Relaxed structures from a DFT study of interstitial H in amorphous In-Zn oxide (In:Zn = 1:1)

They can include metastable forms and reference structures, such as a clean host or a free molecule. Learned potentials proposed many of the starting structures, and made any amorphous part.

A periodic cell (HIn36O90Zn36, charge +1), relaxed in HSE06:
163
Lattice="12.7732 0 0 0 12.7732 0 0 0 12.7732" pbc="T T T"
O 11.015 9.733 0.06
O 8.911 5.201 0.211
O 5.122 8.798 0.212
O 1.913 0.221 0.447
O 7.118 0.913 0.382
O 4.227 3.107 0.427
Zn 9.798 6.902 0.424
Zn 6.572 11.824 0.434
Zn 3.522 11.908 0.424
O 1.011 7.822 0.525
Zn 1.864 9.522 0.487
In 0.044 11.893 0.653
O 8.265 8.057 1.039
Zn 0.016 2.388 1.124
O 6.138 5.676 1.128
O 3.178 5.833 1.075
In 9.252 9.941 1.089
Zn 9.001 1.02 1.194
Zn 5.624 1.877 1.167
O 11.675 3.919 1.338
Zn 12.087 8.599 1.28
Zn 7.506 4.143 1.402
O 3.161 10.373 1.566
O 9.207 11.978 1.697
O 4.401 0.453 1.784
O 12.169 0.674 1.788
O 9.045 2.871 1.822
O 0.417 10.255 1.816
O 1.699 3.201 1.884
Zn 4.699 4.627 1.943
O 11.055 7.083 1.923
Zn 1.983 7 2.076
In 2.565 1.312 2.21
In 4.954 9.559 2.244
Zn 6.996 7.014 2.313
O 6.446 11.133 2.403
Zn 11.989 5.417 2.481
O 6.059 3.166 2.586
O 5.374 7.802 3.127
O 0.901 5.888 3.307
O 9.458 9.528 3.301
Zn 5.035 12.275 3.342
In 1.956 10.478 3.397
O 8.198 6.158 3.516
In 8.408 11.38 3.465
In 10.122 3.143 3.569
O 2.244 8.29 3.588
O 1.763 12.731 3.619
In 12.418 0.126 3.846
In 2.003 4.175 3.799
O 3.977 4.915 3.795
In 9.994 7.152 3.772
O 4.033 10.685 3.911
O 3.012 2.291 4.111
O 10.859 4.997 4.124
O 11.806 2.077 4.259
In 5.014 2.833 4.322
O 10.566 12.063 4.322
O 11.735 8.161 4.427
In 4.125 6.982 4.585
O 0.246 10.871 4.706
In 11.035 10.057 4.752
O 4.998 0.664 4.883
O 8.935 2.133 4.941
In 0.785 7.396 4.972
Zn 7.824 5.951 5.408
O 8.066 11.891 5.365
Zn 9.639 0.451 5.607
In 2.707 0.845 5.644
O 1.189 3.866 5.652
O 5.909 6.442 5.698
Zn 4.277 10.543 5.772
O 2.505 6.6 5.927
O 9.571 6.771 5.874
Zn 6.362 12.623 5.971
Zn 7.689 2.897 6.122
O 5.696 3.239 6.148
In 12.415 2.637 6.15
Zn 10.891 5.35 6.151
O 4.244 8.635 6.167
O 2.742 11.641 6.44
O 0.664 0.88 6.477
Zn 0.894 10.884 6.534
O 10.044 9.865 6.642
O 5.978 10.775 6.602
O 12.577 6.272 6.736
Zn 5.959 8.087 6.802
O 0.926 8.878 6.771
Zn 8.039 10.383 6.762
O 7.795 4.663 6.952
O 7.105 1.22 7.183
O 11.014 3.687 7.177
In 5.632 5.038 7.225
In 1.54 5.134 7.236
Zn 9.55 8.014 7.313
O 10.268 0.173 7.443
O 3.466 1.91 7.373
In 2.801 8.37 7.567
O 7.641 8.468 7.594
H 3.532 3.716 7.743
O 3.55 4.695 7.828
Zn 10.73 11.081 8.024
In 5.394 1.845 8.184
In 12.617 7.794 8.191
O 12.709 11.214 8.214
Zn 0.02 0.443 8.301
Zn 3.088 11.88 8.344
In 8.532 0.556 8.497
O 5.295 6.854 8.474
Zn 5.872 10.899 8.534
O 7.846 11.335 8.496
O 1.098 3.515 8.655
O 1.875 6.814 8.751
O 10.697 7.59 8.847
O 4.828 12.518 8.754
Zn 2.352 2.027 8.929
Zn 10.565 2.976 8.902
Zn 7.827 4.173 8.879
O 5.827 3.807 9.002
O 2.905 9.965 8.989
O 8.736 2.518 9.354
O 1.73 0.096 9.482
In 7.094 7.66 9.514
O 11.801 1.566 9.572
In 3.728 6.092 9.621
O 8.299 5.801 9.8
O 5.957 9.576 9.938
In 1.005 10.765 10.032
O 10.437 10.813 9.97
Zn 10.189 6.06 10.177
O 0.167 8.743 10.157
O 6.138 1.504 10.279
In 8.273 10.691 10.416
In 0.13 3.687 10.451
O 8.769 0.015 10.556
O 3.452 1.868 10.594
O 10.905 4.202 10.585
Zn 4.725 0.24 10.654
O 8.614 8.649 10.654
In 10.839 0.196 10.844
In 10.788 8.896 10.813
In 5.099 3.213 11.128
O 3.298 7.641 11.102
In 4.194 9.652 11.062
In 7.918 1.792 11.336
O 4.035 4.98 11.275
In 1.167 7.266 11.291
Zn 1.783 0.945 11.385
O 1.182 5.246 11.385
O 6.355 6.958 11.366
O 12.602 12.083 11.421
Zn 7.505 5.429 11.637
O 2.298 10.454 11.648
O 11.011 7.016 11.652
O 4.934 11.621 11.935
O 0.893 2.599 12.042
O 7.011 3.566 12.03
O 9.963 1.676 12.235
Zn 7.071 8.592 12.327
O 7.746 10.506 12.436
In 4.677 6.71 12.625
In 10.254 3.701 12.684
In 2.416 4.125 12.733

A periodic cell (HIn36O90Zn36, charge +1), relaxed in r2SCAN:
163
Lattice="12.7732 0 0 0 12.7732 0 0 0 12.7732" pbc="T T T"
O 10.938 9.528 0.075
O 8.956 5.228 0.179
O 5.105 8.749 0.201
O 1.999 0.311 0.342
Zn 3.482 11.846 0.345
O 7.186 0.881 0.411
Zn 9.885 6.914 0.372
O 4.168 2.974 0.472
Zn 1.852 9.43 0.473
Zn 6.654 11.792 0.512
O 0.942 7.767 0.602
In 0.162 11.979 0.645
Zn 5.669 1.823 1.103
Zn 0.015 2.41 1.108
O 11.843 4.063 1.126
O 6.135 5.616 1.15
O 3.158 5.735 1.144
O 8.27 7.979 1.052
In 9.227 9.894 1.128
Zn 9.09 1.023 1.214
Zn 7.565 4.161 1.412
Zn 12.071 8.632 1.421
O 3.125 10.358 1.563
O 9.214 11.967 1.695
O 4.479 0.385 1.79
O 12.205 0.721 1.818
O 9.117 2.897 1.825
O 0.402 10.28 1.808
O 1.689 3.207 1.884
Zn 4.706 4.514 1.886
O 11.033 7.064 1.936
In 2.672 1.362 2.121
Zn 1.956 6.934 2.091
In 4.948 9.541 2.182
Zn 6.987 6.977 2.306
O 6.49 11.069 2.42
Zn 11.964 5.392 2.481
O 6.077 3.132 2.556
O 5.403 7.816 3.122
O 0.879 5.849 3.34
O 9.437 9.506 3.329
Zn 5.038 12.137 3.318
In 1.938 10.491 3.391
O 8.128 6.076 3.544
In 8.435 11.402 3.5
O 1.79 0.024 3.587
O 2.238 8.27 3.577
In 10.013 3.151 3.7
In 1.974 4.116 3.792
O 3.944 5.1 3.756
In 9.922 7.145 3.766
In 12.413 0.187 3.904
O 4.013 10.593 3.933
O 3.178 2.322 4.049
O 10.828 5.009 4.109
In 5.269 2.412 4.279
O 10.539 12.088 4.337
O 11.7 2.095 4.4
O 11.715 8.174 4.364
H 4.485 4.816 4.513
In 4.038 7.267 4.588
O 0.245 10.916 4.698
In 11.033 10.069 4.768
O 5.022 0.448 4.909
O 8.711 2.095 4.928
In 0.74 7.388 4.979
Zn 7.679 5.944 5.435
O 8.083 11.862 5.423
In 2.628 0.831 5.548
Zn 9.608 0.492 5.63
O 1.273 3.771 5.668
O 5.731 6.383 5.72
Zn 4.234 10.591 5.817
O 2.5 6.596 5.898
O 9.476 6.752 5.863
O 5.517 3.266 6.082
Zn 10.822 5.354 6.146
Zn 6.389 12.537 6.078
Zn 7.575 2.943 6.192
O 4.204 8.684 6.232
In 12.427 2.668 6.311
O 0.61 0.827 6.438
O 2.717 11.641 6.464
O 5.976 10.691 6.59
Zn 0.875 10.913 6.553
O 12.516 6.265 6.664
O 0.909 8.902 6.739
O 10.046 9.834 6.666
Zn 8.043 10.323 6.78
Zn 5.885 8 6.873
O 7.617 4.694 6.982
O 10.82 3.66 7.117
O 7.024 1.244 7.2
In 1.549 5.191 7.192
In 5.36 4.999 7.32
Zn 9.507 7.978 7.317
O 3.394 1.512 7.421
O 10.208 0.196 7.452
O 7.596 8.414 7.603
In 2.773 8.426 7.663
Zn 10.746 11.12 7.998
O 3.373 4.637 8.14
In 12.574 7.815 8.157
O 12.702 11.253 8.22
In 5.307 1.794 8.26
Zn 3.068 12.288 8.299
Zn 0.176 0.482 8.374
O 0.797 3.486 8.4
In 8.462 0.524 8.511
Zn 5.8 10.728 8.498
O 7.776 11.3 8.489
Zn 2.622 2.809 8.648
O 5.158 6.861 8.55
O 1.716 6.879 8.706
O 10.658 7.547 8.835
O 4.908 12.43 8.811
Zn 10.5 2.946 8.873
Zn 7.788 4.168 8.868
O 5.822 3.737 9.024
O 2.974 9.978 9.067
O 8.682 2.501 9.367
In 7.049 7.587 9.53
O 1.722 0.01 9.615
O 11.79 1.56 9.575
In 3.464 6.067 9.735
O 8.305 5.764 9.817
O 10.366 10.8 9.921
O 5.976 9.531 9.984
Zn 10.214 6.02 10.125
In 1.054 10.765 10.054
O 0.116 8.793 10.15
O 6.111 1.466 10.364
O 3.351 2.248 10.37
In 0.103 3.549 10.362
In 8.22 10.628 10.407
O 10.888 4.175 10.53
O 8.714 12.756 10.578
O 8.626 8.572 10.669
Zn 5.136 12.684 10.684
In 10.816 0.126 10.822
In 10.777 8.899 10.788
In 4.118 9.546 11.018
In 5.093 3.218 11.122
O 1.289 5.187 11.119
Zn 2.004 1.087 11.244
O 3.128 7.606 11.204
In 7.952 1.798 11.364
O 4.079 4.998 11.392
O 6.352 6.923 11.405
In 0.764 7.156 11.377
O 12.486 11.908 11.457
O 11.225 6.941 11.577
Zn 7.503 5.409 11.657
O 2.318 10.489 11.733
O 0.906 2.586 12.021
O 5.018 11.476 12.047
O 7.006 3.549 12.082
O 9.999 1.659 12.239
Zn 7.071 8.541 12.345
O 7.748 10.445 12.452
In 10.296 3.709 12.642
In 2.398 4.108 12.665
In 4.634 6.685 12.653

A periodic cell (HIn36O90Zn36, charge +1), relaxed in HSE06:
163
Lattice="12.7732 0 0 0 12.7732 0 0 0 12.7732" pbc="T T T"
O 10.906 9.493 0.073
O 8.981 5.226 0.181
O 5.087 8.737 0.217
O 2.014 0.327 0.336
O 7.169 0.883 0.396
O 4.205 3.013 0.383
Zn 9.882 6.93 0.386
Zn 3.486 11.852 0.385
Zn 1.849 9.444 0.488
Zn 6.672 11.782 0.531
O 0.95 7.776 0.597
In 0.2 11.993 0.632
O 8.258 8.002 1.046
Zn 5.63 1.813 1.075
Zn 0.062 2.431 1.081
O 11.846 4.046 1.11
O 6.149 5.624 1.138
O 3.178 5.75 1.115
In 9.22 9.899 1.126
Zn 9.053 1.027 1.216
Zn 7.557 4.136 1.38
Zn 12.069 8.626 1.399
O 3.119 10.361 1.584
O 9.152 11.962 1.709
O 4.436 0.418 1.826
O 12.267 0.73 1.807
O 9.115 2.892 1.845
O 0.396 10.3 1.794
O 1.738 3.204 1.888
Zn 4.722 4.524 1.868
O 11.031 7.061 1.953
Zn 1.956 6.922 2.083
In 2.607 1.323 2.173
In 4.924 9.52 2.194
Zn 6.98 6.984 2.31
O 6.458 11.044 2.426
O 6.052 3.107 2.522
Zn 11.951 5.374 2.475
O 5.373 7.809 3.136
O 0.878 5.827 3.313
O 9.435 9.513 3.322
Zn 5.006 12.113 3.316
In 1.915 10.468 3.399
In 8.409 11.369 3.507
O 8.127 6.131 3.569
O 2.215 8.27 3.57
O 1.759 12.766 3.615
In 10.002 3.129 3.715
O 3.962 5.064 3.741
In 1.993 4.127 3.805
In 9.935 7.122 3.785
In 12.386 0.16 3.874
O 3.984 10.574 3.942
O 3.128 2.29 4.079
O 10.817 4.98 4.107
In 5.216 2.377 4.22
O 10.528 12.069 4.327
O 11.678 2.052 4.4
O 11.702 8.164 4.392
H 4.519 4.77 4.481
In 4.04 7.246 4.61
O 0.22 10.902 4.697
In 11.014 10.057 4.77
O 5.021 0.44 4.891
O 8.714 2.095 4.945
In 0.733 7.372 4.958
O 8.057 11.852 5.412
Zn 7.677 5.959 5.454
Zn 9.596 0.474 5.618
In 2.621 0.813 5.583
O 1.246 3.784 5.657
O 5.729 6.406 5.737
O 2.472 6.535 5.803
Zn 4.228 10.568 5.818
O 5.55 3.383 5.899
O 9.494 6.741 5.881
Zn 6.374 12.548 6.086
Zn 7.519 2.937 6.162
Zn 10.837 5.346 6.156
In 12.427 2.658 6.276
O 4.162 8.662 6.275
O 0.629 0.853 6.476
O 2.707 11.629 6.48
O 5.95 10.707 6.617
Zn 0.852 10.92 6.552
O 12.536 6.262 6.669
O 0.891 8.899 6.743
O 10.039 9.847 6.663
Zn 8.026 10.332 6.798
Zn 5.861 7.985 6.915
O 7.611 4.683 6.984
O 10.866 3.651 7.126
O 6.964 1.258 7.226
In 1.567 5.196 7.173
In 5.38 4.969 7.292
Zn 9.505 7.99 7.317
O 3.435 1.519 7.407
O 10.168 0.195 7.452
O 7.591 8.428 7.613
In 2.73 8.516 7.695
Zn 10.743 11.135 8.001
O 3.396 4.668 8.105
In 12.585 7.793 8.154
O 12.701 11.265 8.231
Zn 3.065 12.227 8.332
Zn 0.201 0.493 8.398
In 5.282 1.735 8.369
O 0.836 3.527 8.434
In 8.441 0.545 8.504
Zn 5.809 10.732 8.529
O 7.769 11.317 8.512
Zn 2.65 2.833 8.614
O 5.229 6.82 8.562
O 1.76 6.904 8.668
O 10.679 7.545 8.826
Zn 10.52 2.932 8.878
Zn 7.785 4.17 8.865
O 4.888 12.408 8.88
O 5.82 3.704 8.998
O 2.945 10.033 9.087
O 8.692 2.502 9.363
In 7.067 7.593 9.539
O 1.724 0.004 9.64
O 11.802 1.558 9.59
In 3.514 6.105 9.689
O 8.315 5.766 9.818
O 10.382 10.792 9.927
O 5.937 9.508 9.996
Zn 10.224 6.019 10.129
O 0.127 8.784 10.146
In 1.027 10.778 10.078
O 3.446 2.204 10.296
O 6.133 1.458 10.403
In 0.124 3.595 10.37
In 8.265 10.645 10.406
O 10.91 4.171 10.54
O 8.745 -0.001 10.562
O 8.634 8.593 10.643
Zn 5.14 12.693 10.742
In 10.824 0.146 10.821
In 10.78 8.891 10.778
In 4.11 9.556 11.044
In 5.117 3.249 11.108
Zn 2.059 1.122 11.224
O 1.27 5.215 11.161
O 3.15 7.617 11.171
O 4.079 5.019 11.339
In 7.968 1.799 11.362
O 6.372 6.937 11.412
In 0.771 7.172 11.384
O 12.452 11.891 11.476
O 11.228 6.954 11.573
Zn 7.531 5.427 11.66
O 2.306 10.485 11.738
O 0.968 2.617 11.991
O 7.035 3.558 12.054
O 5.012 11.471 12.089
O 9.991 1.668 12.247
Zn 7.057 8.567 12.342
O 7.764 10.457 12.432
In 10.3 3.707 12.642
In 4.647 6.683 12.623
In 2.428 4.134 12.657

A periodic cell (HIn36O90Zn36, charge +1), relaxed in r2SCAN:
163
Lattice="12.7732 0 0 0 12.7732 0 0 0 12.7732" pbc="T T T"
O 10.917 9.502 0.053
O 8.937 5.239 0.317
Zn 9.883 6.933 0.346
O 5.095 8.78 0.263
O 2.001 0.34 0.364
O 7.197 0.893 0.426
Zn 3.506 11.893 0.402
O 4.228 3.037 0.491
Zn 1.835 9.462 0.482
Zn 6.631 11.816 0.514
O 0.913 7.804 0.583
In 0.168 12.028 0.674
O 11.882 4.11 1.01
Zn 0.037 2.453 1.098
O 6.163 5.685 1.111
O 3.123 5.797 1.1
O 8.27 8.003 1.064
In 9.227 9.917 1.114
Zn 9.075 1.044 1.236
Zn 5.747 1.91 1.173
Zn 12.055 8.655 1.416
O 3.12 10.372 1.569
O 9.233 11.974 1.703
O 4.483 0.45 1.773
Zn 4.78 4.539 1.843
O 0.373 10.306 1.809
O 12.238 0.774 1.86
O 9.212 2.897 1.901
O 1.716 3.244 1.863
Zn 7.756 4.39 1.921
O 11.025 7.074 1.922
Zn 1.95 6.989 2.065
In 2.667 1.396 2.156
Zn 6.981 7.047 2.291
In 4.923 9.556 2.261
Zn 11.949 5.373 2.414
O 6.473 11.103 2.433
O 6.218 3.162 2.628
O 5.454 7.84 3.209
O 0.835 5.86 3.267
O 9.428 9.484 3.324
Zn 5.076 12.257 3.327
O 8.124 5.892 3.425
In 1.933 10.479 3.385
O 2.23 8.295 3.546
In 8.426 11.393 3.49
O 1.815 12.748 3.579
In 2.103 4.283 3.719
O 4.12 4.857 3.696
In 9.929 7.103 3.731
In 10.105 3.085 3.772
In 12.443 0.175 3.936
O 4.023 10.691 3.92
O 3.032 2.331 4.129
O 10.855 4.996 4.092
In 5.073 2.834 4.322
O 10.546 12.078 4.339
O 11.707 8.143 4.397
O 11.801 2.092 4.472
In 4.162 6.91 4.554
O 0.239 10.9 4.705
In 11.024 10.048 4.753
O 4.998 0.625 4.877
In 0.783 7.393 4.922
O 8.793 2.067 4.994
Zn 7.727 5.816 5.406
O 8.046 11.831 5.414
In 2.77 0.648 5.504
O 2.452 6.24 5.576
Zn 9.591 0.42 5.657
O 1.327 3.684 5.684
O 5.849 6.337 5.756
O 9.457 6.725 5.798
Zn 4.25 10.409 5.76
H 2.062 3.091 5.915
Zn 6.317 12.531 5.996
Zn 10.852 5.352 6.119
Zn 7.589 2.86 6.226
O 4.146 8.497 6.196
O 5.524 3.176 6.254
In 12.397 2.55 6.441
O 0.666 0.767 6.461
Zn 0.866 10.899 6.547
O 2.756 11.516 6.488
O 12.554 6.248 6.644
O 5.945 10.658 6.582
O 0.976 8.866 6.702
O 10.042 9.814 6.655
Zn 8.023 10.304 6.775
Zn 5.889 7.979 6.871
O 7.686 4.623 6.996
O 10.858 3.683 7.138
O 7.032 1.159 7.185
In 1.57 5.247 7.234
Zn 9.494 7.952 7.278
O 3.341 1.524 7.392
In 5.406 4.982 7.35
O 10.226 0.166 7.47
O 7.599 8.4 7.606
In 2.816 8.586 7.743
Zn 10.742 11.086 8.003
O 3.374 4.638 8.139
In 12.59 7.831 8.122
In 5.306 1.796 8.188
O 12.712 11.2 8.229
Zn 3.052 12.242 8.32
Zn 0.185 0.434 8.399
O 0.809 3.497 8.378
In 8.458 0.498 8.515
Zn 5.803 10.748 8.5
O 7.781 11.272 8.486
O 5.191 6.848 8.559
O 1.795 6.944 8.625
Zn 2.637 2.804 8.69
O 10.671 7.521 8.786
O 4.893 12.443 8.774
Zn 10.476 2.97 8.895
Zn 7.776 4.168 8.935
O 5.817 3.727 9.034
O 2.994 10.086 9.127
O 8.681 2.475 9.345
O 1.714 0.009 9.636
O 11.797 1.566 9.559
In 7.066 7.571 9.551
In 3.485 6.09 9.734
O 8.285 5.758 9.888
O 10.376 10.796 9.924
O 5.973 9.544 9.99
Zn 10.187 6.014 10.119
O 0.125 8.777 10.126
In 1.024 10.779 10.106
O 6.12 1.444 10.315
O 3.358 2.243 10.396
In 0.093 3.565 10.362
In 8.216 10.622 10.412
O 10.874 4.172 10.539
O 8.716 12.743 10.583
O 8.639 8.574 10.669
Zn 5.105 12.704 10.654
In 10.807 0.147 10.828
In 10.775 8.89 10.762
O 1.312 5.21 11.049
In 5.115 3.218 11.105
In 4.139 9.594 11.08
O 3.14 7.649 11.181
Zn 2.007 1.091 11.263
In 7.936 1.787 11.356
O 4.09 5.011 11.381
O 6.343 6.97 11.429
In 0.743 7.151 11.388
O 12.466 11.928 11.489
O 11.215 6.936 11.558
O 2.304 10.517 11.754
Zn 7.423 5.426 11.855
O 0.929 2.612 12.004
O 7.014 3.545 11.967
O 4.998 11.509 12.039
O 9.985 1.662 12.248
Zn 7.044 8.57 12.371
O 7.728 10.46 12.457
In 4.611 6.723 12.649
In 10.232 3.709 12.672
In 2.43 4.125 12.65

A periodic cell (HIn36O90Zn36, charge +1), relaxed in HSE06:
163
Lattice="12.7732 0 0 0 12.7732 0 0 0 12.7732" pbc="T T T"
O 10.88 9.466 0.056
O 8.957 5.245 0.315
O 5.075 8.769 0.278
O 2.01 0.347 0.359
O 7.172 0.903 0.41
O 4.266 3.074 0.434
Zn 9.878 6.955 0.359
Zn 3.51 11.896 0.419
Zn 1.835 9.473 0.489
Zn 6.633 11.812 0.518
O 0.917 7.812 0.572
In 0.197 12.034 0.654
O 11.857 4.076 1.032
Zn 0.07 2.46 1.071
O 6.171 5.686 1.119
O 3.136 5.803 1.08
O 8.252 8.028 1.065
In 9.213 9.926 1.11
Zn 9.031 1.054 1.234
Zn 5.72 1.912 1.176
Zn 12.055 8.653 1.397
O 3.114 10.38 1.581
O 9.172 11.974 1.71
O 4.448 0.473 1.796
O 12.284 0.769 1.845
Zn 4.784 4.545 1.842
O 0.368 10.325 1.79
O 9.193 2.9 1.926
O 1.754 3.225 1.856
Zn 7.752 4.4 1.933
O 11.023 7.072 1.938
Zn 1.942 6.977 2.055
In 2.622 1.359 2.196
Zn 6.972 7.059 2.297
In 4.899 9.541 2.269
Zn 11.94 5.365 2.415
O 6.44 11.086 2.433
O 6.187 3.154 2.64
O 5.418 7.831 3.218
O 0.838 5.842 3.258
O 9.422 9.495 3.316
Zn 5.036 12.238 3.328
O 8.127 5.917 3.434
In 1.91 10.47 3.384
O 2.162 8.31 3.525
In 8.395 11.364 3.488
O 1.795 12.736 3.607
In 2.097 4.272 3.702
O 4.097 4.847 3.697
In 9.94 7.079 3.745
In 10.109 3.067 3.775
In 12.419 0.152 3.901
O 3.996 10.667 3.927
O 10.849 4.973 4.096
O 3.006 2.32 4.152
In 5.043 2.813 4.318
O 10.54 12.064 4.323
O 11.688 8.139 4.418
O 11.801 2.062 4.462
In 4.175 6.881 4.579
O 0.216 10.898 4.7
In 11.005 10.042 4.75
O 4.978 0.61 4.876
In 0.772 7.393 4.91
O 8.814 2.072 5.007
Zn 7.735 5.824 5.422
O 8.028 11.824 5.395
In 2.768 0.646 5.534
Zn 9.582 0.399 5.645
O 2.444 6.265 5.562
O 1.322 3.705 5.676
O 5.848 6.327 5.767
O 9.471 6.718 5.806
Zn 4.252 10.397 5.763
H 2.048 3.1 5.881
Zn 6.309 12.534 6
Zn 10.872 5.347 6.125
Zn 7.582 2.843 6.227
O 5.541 3.171 6.221
O 4.139 8.489 6.229
In 12.406 2.552 6.407
O 0.691 0.806 6.499
Zn 0.853 10.905 6.542
O 2.747 11.513 6.494
O 12.576 6.247 6.646
O 10.036 9.826 6.649
O 5.936 10.668 6.596
O 0.949 8.867 6.707
Zn 8.011 10.311 6.788
Zn 5.879 7.952 6.907
O 7.685 4.611 6.996
O 10.902 3.675 7.143
O 7.023 1.148 7.2
In 1.592 5.26 7.224
In 5.431 4.953 7.342
Zn 9.497 7.964 7.275
O 3.369 1.528 7.397
O 10.202 0.159 7.466
O 7.6 8.401 7.614
In 2.779 8.62 7.729
Zn 10.747 11.094 8.006
O 3.397 4.668 8.116
In 12.601 7.811 8.125
In 5.311 1.773 8.211
O 12.717 11.213 8.235
Zn 3.055 12.221 8.334
Zn 0.209 0.444 8.419
O 0.84 3.537 8.405
In 8.459 0.5 8.517
Zn 5.812 10.751 8.519
O 7.781 11.277 8.509
O 5.255 6.806 8.568
O 1.819 6.954 8.611
Zn 2.664 2.83 8.678
O 10.691 7.518 8.774
O 4.889 12.435 8.795
Zn 10.501 2.953 8.9
Zn 7.781 4.165 8.941
O 5.821 3.699 9.015
O 2.968 10.087 9.124
O 8.697 2.47 9.335
O 11.809 1.562 9.575
In 7.084 7.576 9.563
In 3.531 6.124 9.702
O 1.722 12.77 9.657
O 8.295 5.764 9.883
O 10.387 10.786 9.928
O 5.943 9.523 9.994
Zn 10.197 6.013 10.119
O 0.13 8.769 10.124
In 1.016 10.779 10.108
O 6.133 1.441 10.318
O 3.4 2.235 10.372
In 0.112 3.605 10.366
In 8.255 10.631 10.412
O 10.895 4.17 10.545
O 8.747 12.753 10.576
O 8.648 8.589 10.651
Zn 5.101 12.718 10.669
In 10.817 0.169 10.833
In 10.779 8.885 10.755
In 5.133 3.236 11.089
O 1.296 5.231 11.093
In 4.129 9.594 11.08
O 3.169 7.651 11.16
Zn 2.034 1.115 11.253
In 7.938 1.786 11.344
O 4.093 5.025 11.34
O 6.36 6.979 11.438
In 0.741 7.161 11.39
O 12.44 11.913 11.496
O 11.218 6.948 11.552
O 2.297 10.503 11.745
O 7.039 3.556 11.909
Zn 7.448 5.435 11.85
O 0.963 2.639 11.984
O 4.988 11.511 12.046
O 9.968 1.677 12.254
Zn 7.023 8.594 12.374
O 7.735 10.472 12.439
In 2.464 4.136 12.634
In 4.623 6.717 12.629
In 10.228 3.71 12.675

A periodic cell (HIn36O90Zn36, charge -1), relaxed in r2SCAN:
163
Lattice="12.7732 0 0 0 12.7732 0 0 0 12.7732" pbc="T T T"
O 10.763 9.156 0.068
O 5.082 8.802 0.23
O 2.064 0.342 0.295
Zn 9.996 7.137 0.315
O 4.235 3.02 0.439
Zn 1.88 9.441 0.439
Zn 3.549 11.87 0.386
O 7.248 0.962 0.521
Zn 6.726 11.852 0.532
O 0.963 7.793 0.573
In 0.267 12.02 0.637
O 11.912 4.132 1.034
Zn 0.034 2.467 1.059
O 3.142 5.805 1.119
O 8.179 7.996 1.09
Zn 5.665 1.843 1.216
O 6.101 5.673 1.169
In 9.165 9.855 1.153
Zn 9.172 1.095 1.315
Zn 7.367 4.207 1.447
Zn 12.108 8.617 1.444
O 3.108 10.372 1.563
O 9.249 11.882 1.576
O 9.067 3.438 1.676
O 4.446 0.407 1.78
O 12.337 0.764 1.803
O 1.728 3.24 1.844
O 0.371 10.287 1.768
Zn 4.639 4.607 1.959
O 11.04 7.057 1.956
In 2.627 1.357 2.14
Zn 1.941 6.977 2.096
In 4.948 9.599 2.239
Zn 6.957 7.038 2.346
O 6.494 11.145 2.437
Zn 11.931 5.359 2.495
O 6.021 3.16 2.632
H 9.631 1.256 2.866
O 5.33 7.815 3.122
O 0.846 5.887 3.327
O 9.43 9.543 3.365
In 1.933 10.485 3.387
Zn 5.095 12.283 3.362
In 8.527 11.521 3.453
In 9.979 3.075 3.59
O 8.096 6.181 3.598
O 2.211 8.298 3.576
O 1.783 12.737 3.559
In 1.965 4.172 3.783
O 3.96 4.904 3.809
In 9.933 7.142 3.783
In 12.421 0.215 3.898
O 4.032 10.712 3.907
O 2.997 2.291 4.072
O 10.782 4.966 4.093
O 11.78 2.15 4.337
In 4.983 2.875 4.39
O 11.713 8.185 4.383
O 10.559 12.114 4.373
In 4.096 6.993 4.582
O 0.238 10.913 4.694
In 11.026 10.079 4.776
O 4.998 0.691 4.871
In 0.759 7.415 4.978
O 8.791 2.209 5.066
O 8.049 11.957 5.363
In 2.661 0.785 5.545
Zn 7.728 5.938 5.477
Zn 9.597 0.544 5.646
O 1.242 3.842 5.666
O 5.792 6.383 5.768
Zn 4.251 10.557 5.777
O 2.506 6.592 5.908
O 9.517 6.758 5.891
Zn 6.346 12.675 5.986
Zn 10.841 5.333 6.127
Zn 7.532 2.935 6.232
O 4.221 8.657 6.152
In 12.436 2.676 6.259
O 5.48 3.214 6.306
O 0.615 0.829 6.419
Zn 0.881 10.915 6.543
O 2.735 11.616 6.464
O 5.961 10.822 6.578
O 12.526 6.285 6.657
O 0.95 8.911 6.732
O 10.01 9.899 6.655
Zn 8.019 10.426 6.74
Zn 5.897 8.044 6.825
O 7.614 4.699 6.995
O 10.878 3.672 7.142
In 1.545 5.2 7.209
O 7.021 1.243 7.258
Zn 9.494 8.03 7.306
O 3.369 1.491 7.434
In 5.375 5.039 7.377
O 10.194 0.224 7.468
In 2.829 8.422 7.64
O 7.581 8.493 7.562
Zn 10.739 11.156 8.003
In 12.583 7.836 8.14
O 3.374 4.643 8.162
O 12.7 11.283 8.195
In 5.29 1.845 8.277
Zn 3.086 12.286 8.298
Zn 0.171 0.507 8.356
O 0.818 3.489 8.422
O 5.102 6.924 8.544
Zn 5.815 10.815 8.49
O 7.795 11.334 8.504
In 8.466 0.562 8.562
Zn 2.626 2.808 8.648
O 1.727 6.906 8.701
O 10.658 7.636 8.799
Zn 10.542 2.95 8.883
Zn 7.818 4.173 8.872
O 4.906 12.488 8.864
O 3.008 10.005 9.037
O 5.846 3.776 9.085
O 8.717 2.529 9.412
In 7.037 7.65 9.492
O 1.722 0.03 9.612
O 11.806 1.539 9.598
O 8.262 5.846 9.688
In 3.442 6.063 9.757
O 10.377 10.821 9.928
O 5.977 9.58 9.955
In 1.067 10.799 10.034
O 0.173 8.873 10.083
O 3.466 2.217 10.323
Zn 10.136 5.997 10.289
O 6.188 1.506 10.427
In 0.132 3.619 10.379
In 8.243 10.648 10.415
O 10.92 4.15 10.507
O 8.741 0.013 10.632
O 8.632 8.587 10.639
Zn 5.134 -0.001 10.726
In 10.809 8.877 10.678
In 10.833 0.16 10.879
In 4.138 9.6 11.001
O 1.41 5.211 11.07
Zn 2.078 1.124 11.211
In 5.156 3.256 11.16
O 3.135 7.656 11.19
In 0.832 7.199 11.315
In 8.005 1.841 11.445
O 4.136 5.039 11.404
O 6.319 6.993 11.38
O 11.477 6.952 11.392
O 12.44 11.83 11.5
Zn 7.482 5.491 11.587
O 2.34 10.53 11.717
O 0.976 2.61 11.984
O 7.09 3.649 12.1
O 5.06 11.521 12.056
O 10.028 1.715 12.336
O 9.246 5.591 12.311
Zn 7.04 8.57 12.348
O 7.716 10.452 12.431
In 10.251 3.843 12.665
In 2.446 4.136 12.67
In 4.623 6.746 12.657
